Relaxed structures: I4/mcm Pt3Ge(101) on P63/mmc Zr3Al3C5(0001)

1 cell of Pt3Ge(101) on 3 of Zr3Al3C5(0001), with [1-1-1] along [1-100]; the film is strained by +5.0% and +3.4% in the plane and −4.8% along its normal. The learned potential PET-MAD placed the film on the substrate, for up to three pairs of terminations. DFT then relaxed up to 6 Å on each side of the interface, with the rest of the substrate held and the rest of the film rigid, and the same atoms of each slab alone.

The interface (9 Al, 15 C, 6 Ge, 18 Pt and 9 Zr atoms), relaxed in r2SCAN+rVV10:
57
Lattice="0 5.7924 0 -5.0164 -2.8962 0 0 0 38.4" pbc="T T F"
Al -3.348 -0.002 6.593
Al -0.003 -0.002 6.593
Al -1.675 2.894 6.593
C -1.675 0.963 6.795
C -3.348 3.859 6.795
C -0.003 3.859 6.795
Al -3.343 -1.93 8.76
Al -5.015 0.966 8.76
Al -1.671 0.966 8.76
C -5.015 -2.895 9.641
C -3.343 0.001 9.641
C -1.671 2.897 9.641
Zr -1.672 -0.965 11.065
Zr -3.344 1.931 11.065
Zr 0 1.931 11.065
C -3.344 -1.931 12.319
C -1.672 0.965 12.319
C 0 3.862 12.319
Zr -3.341 -0.001 13.724
Zr -5.013 2.894 13.71
Zr -1.668 2.894 13.706
C -5.01 -0.969 15.091
C -3.338 1.932 15.093
C -1.67 4.824 15.092
Zr -1.653 0.971 16.383
Zr -3.338 3.85 16.364
Zr -0.008 3.864 16.392
C -1.643 2.896 17.789
C -0.005 5.774 17.846
C -3.338 0.002 17.962
Al -0.063 1.876 18.712
Al -3.295 2.031 18.657
Al -1.653 4.764 18.692
Pt -3.359 0.09 20.305
Pt -2.799 3.154 20.862
Ge -0.025 4.805 20.999
Pt -0.544 1.437 21.144
Pt -1.856 -0.734 22.635
Pt -4.441 0.453 22.91
Ge -2.25 1.726 22.966
Pt -4.117 -2.333 23.413
Pt -1.481 3.22 24.731
Pt -1.22 0.363 25.132
Ge -3.367 -0.928 25.263
Pt -3.933 1.548 25.476
Pt -0.125 2.138 26.897
Pt -2.8 3.363 27.261
Ge -0.608 4.628 27.254
Pt -2.476 0.553 27.706
Pt -4.93 -2.47 29.006
Pt -4.703 0.495 29.28
Ge -1.847 2.062 29.585
Pt -2.537 -1.292 29.847
Pt -3.659 2.168 31.279
Pt -1.283 0.511 31.456
Pt -0.791 3.355 31.721
Ge -4.036 -1.201 31.797

The strained slab of I4/mcm Pt3Ge(101) alone (6 Ge and 18 Pt atoms), relaxed in r2SCAN+rVV10:
24
Lattice="0 5.7924 0 -5.0164 -2.8962 0 0 0 25.6" pbc="T T F"
Pt -3.217 0.389 7.274
Ge -5.004 2.057 7.292
Pt -2.76 3.234 7.507
Pt -0.405 1.589 7.68
Pt -1.56 -0.811 9.189
Ge -2.201 1.656 9.398
Pt -4.386 0.305 9.693
Pt -4.15 3.278 9.968
Pt -1.547 3.09 11.309
Ge -3.408 -0.968 11.734
Pt -1.226 0.28 11.771
Pt -3.897 1.549 12.078
Pt -0.088 2.139 13.5
Pt -2.763 3.364 13.864
Ge -0.572 4.63 13.856
Pt -2.439 0.554 14.309
Pt -4.894 -2.469 15.608
Pt -4.667 0.497 15.882
Ge -1.811 2.063 16.188
Pt -2.501 -1.29 16.449
Pt -3.623 2.169 17.881
Pt -1.247 0.513 18.059
Pt -0.755 3.357 18.323
Ge -4 -1.199 18.4

The interface (9 Al, 15 C, 6 Ge, 18 Pt and 9 Zr atoms), relaxed in r2SCAN+rVV10:
57
Lattice="0 5.7924 0 -5.0164 -2.8962 0 0 0 38.4" pbc="T T F"
Al -5.016 -0.964 6.591
Al -1.671 -0.964 6.591
Al -3.344 1.932 6.591
C -3.343 -0.001 7.028
C -5.015 2.896 7.028
C -1.671 2.896 7.028
Zr -3.346 -1.931 8.81
Zr -1.674 0.966 8.81
Zr -0.002 3.862 8.81
C -3.345 1.929 10.019
C -0.001 1.929 10.019
C -1.673 4.826 10.019
Zr -3.344 0 11.418
Zr 0 0 11.418
Zr -1.672 2.896 11.418
C -3.344 -1.931 12.802
C -1.672 0.965 12.802
C 0 3.862 12.802
Zr -1.677 -0.964 14.079
Zr -3.344 1.929 14.077
Zr -0.002 1.934 14.079
C -1.671 2.896 15.549
C -3.348 0.005 15.552
C -0.005 0.005 15.617
Al -1.703 0.981 16.374
Al -0.007 3.843 16.365
Al -3.318 3.87 16.361
C -3.349 3.829 18.32
C -0.005 3.82 18.331
C -1.672 0.932 18.35
Al -5.014 2.867 18.4
Al -3.343 -0.047 18.504
Al -1.675 2.856 18.547
Pt -4.921 0.971 20.504
Pt -2.18 1.098 20.56
Pt -2.76 4.064 20.563
Ge -4.983 -2.453 21.228
Ge -1.487 3.614 22.614
Pt -4.399 -0.567 22.732
Pt -3.536 2.048 22.881
Pt -1.333 0.33 23.305
Pt -2.653 3.978 24.737
Ge -3.193 0.658 25.066
Pt -0.35 2.234 25.223
Pt -0.059 5.182 25.459
Pt -2.474 2.179 26.881
Ge -4.389 -1.949 27.237
Pt -2.197 -0.684 27.244
Pt -4.942 0.526 27.689
Pt -1.097 1.141 28.989
Pt -3.779 2.426 29.263
Ge -1.547 3.633 29.568
Pt -3.314 -0.342 29.83
Pt -0.732 5.255 31.262
Pt -0.486 2.369 31.439
Pt -3.195 3.365 31.704
Ge -2.643 1.001 31.78
